Relaxed crystal structures

Ba2LaNiO5 (Ima2), relaxed in r2SCAN+U:
{"group": "Ima2", "cell": {"a": 11.508, "b": 7.141, "c": 7.062}, "sites": [["Ba", "4a", 0, 0, 0], ["Ba", "4b", 0.25, 0.8274, 0.3325], ["La", "4b", 0.25, 0.1775, 0.6911], ["Ni", "4a", 0, 0, 0.5023], ["O", "4b", 0.25, 0.0328, 1.0073], ["O", "8c", 0.8908, 0.115, 0.6524], ["O", "8c", 0.8993, 0.8472, 0.3646]]}

Ba5LaNi2O10 (Fmm2), relaxed in r2SCAN+U:
{"group": "Fmm2", "cell": {"a": 10.212, "b": 11.551, "c": 10.067}, "sites": [["Ba", "4a", 0, 0, 0], ["Ba", "8b", 0.25, 0.25, 0.0819], ["Ba", "8d", 0.174, 0, 0.3263], ["La", "4a", 0, 0, 0.648], ["Ni", "8c", 0, 0.2488, 0.3299], ["O", "8c", 0, 0.1486, 0.1896], ["O", "8c", 0, 0.1505, 0.4769], ["O", "8d", 0.2325, 0, 0.5794], ["O", "16e", 0.1351, 0.147, 0.8182]]}

Ba3Ni3O8 (P-3m1), relaxed in r2SCAN+U:
{"group": "P-3m1", "cell": {"a": 5.648, "c": 7.425}, "sites": [["Ba", "1b", 0, 0, 0.5], ["Ba", "2d", "1/3", "2/3", 0.8499], ["Ni", "1a", 0, 0, 0], ["Ni", "2d", "1/3", "2/3", 0.2737], ["O", "2d", "1/3", "2/3", 0.5077], ["O", "6i", 0.1631, 0.8369, 0.173]]}

Ba3NiO4 (R-3c), relaxed in r2SCAN+U:
{"group": "R-3c", "cell": {"a": 7.843, "c": 16.618}, "sites": [["Ba", "18e", 0.584, 0, 0.25], ["Ni", "6a", 0, 0, 0.25], ["O", "6b", 0, 0, 0], ["O", "18e", 0.2327, 0, 0.25]]}

Ba6Ni2O9 (R-3), relaxed in r2SCAN+U:
{"group": "R-3", "cell": {"a": 7.92, "c": 16.91}, "sites": [["Ba", "18f", 0.5979, 0.0139, 0.2492], ["Ni", "6c", 0, 0, 0.2733], ["O", "3a", 0, 0, 0], ["O", "6c", 0, 0, 0.3832], ["O", "18f", 0.2258, -0.0003, 0.2413]]}

Ba2LaNiO5 (Ima2), relaxed in r2SCAN:
{"group": "Ima2", "cell": {"a": 11.498, "b": 7.139, "c": 7.06}, "sites": [["Ba", "4a", 0, 0, 0], ["Ba", "4b", 0.25, 0.8273, 0.3327], ["La", "4b", 0.25, 0.1775, 0.6907], ["Ni", "4a", 0, 0, 0.5021], ["O", "4b", 0.25, 0.0326, 0.0073], ["O", "8c", 0.8909, 0.1147, 0.6526], ["O", "8c", 0.899, 0.8474, 0.3651]]}
